Relaxed point defects in Mg2SSe (P63/mmc)

Each is one defect in a periodic cell, named by the atoms that it adds and removes. Nearby atoms may have rearranged, and its site needn't be the most stable one. Unless it was free, the lattice is the bulk crystal's, which may come from another functional.

Li in place of one Mg atom (LiMg27S14Se14, charge +1), relaxed in r2SCAN:
56
Lattice="-7.5335 -6.5242 0 -9.4169 3.2621 0 0 0 -12.3982" pbc="T T T"
S -7.164 -5.812 -12.364
S -6.068 -3.943 -12.358
S -3.738 -0.055 -12.374
Mg -11.258 -4.321 -10.904
Mg -13.235 -1.213 -10.853
Mg -9.428 -1.078 -10.906
Mg -7.473 2.293 -10.859
Mg -2.093 -1.151 -10.769
Mg -5.728 -0.877 -10.755
Li -7.798 -4.184 -10.617
Se -9.444 1.168 -9.405
Se -9.476 -5.459 -9.259
Se -3.895 -2.216 -9.336
Se -11.301 -2.143 -9.295
Se -7.55 -2.093 -9.262
Se -15.056 -2.178 -9.182
Se -5.647 1.163 -9.247
Mg -11.279 -4.333 -7.667
Mg -7.545 -4.337 -7.718
Mg -13.196 -1.121 -7.66
Mg -9.409 -1.061 -7.694
Mg -1.9 -1.073 -7.666
Mg -7.543 2.206 -7.66
Mg -5.681 -1.076 -7.641
S -13.154 -3.273 -6.162
S -9.415 -3.26 -6.225
S -5.642 -3.252 -6.192
S -11.291 0.021 -6.231
S -7.523 0.008 -6.187
S -3.775 -0.029 -6.162
S -9.42 3.253 -6.21
Mg -15.064 -2.182 -4.813
Mg -11.284 -2.216 -4.757
Mg -7.502 -2.206 -4.75
Mg -3.759 -2.172 -4.756
Mg -9.408 1.077 -4.786
Mg -9.392 -5.411 -4.75
Mg -5.624 1.062 -4.718
Se -7.503 -4.367 -3.189
Se -9.408 -1.155 -3.177
Se -11.293 -4.383 -3.107
Se -13.111 -1.062 -3.134
Se -1.741 -1.037 -3.061
Se -7.515 2.092 -3.125
Se -5.619 -1.175 -2.983
Mg -14.848 -2.305 -1.753
Mg -3.54 -2.063 -1.61
Mg -9.371 0.846 -1.621
Mg -9.381 -5.288 -1.502
Mg -7.614 -2.275 -1.502
Mg -11.293 -2.191 -1.488
Mg -5.613 1.047 -1.472
S -13.139 -3.313 -0.013
S -9.509 -3.173 -0.03
S -7.535 0.008 -0.002
S -11.34 0.078 -0.019
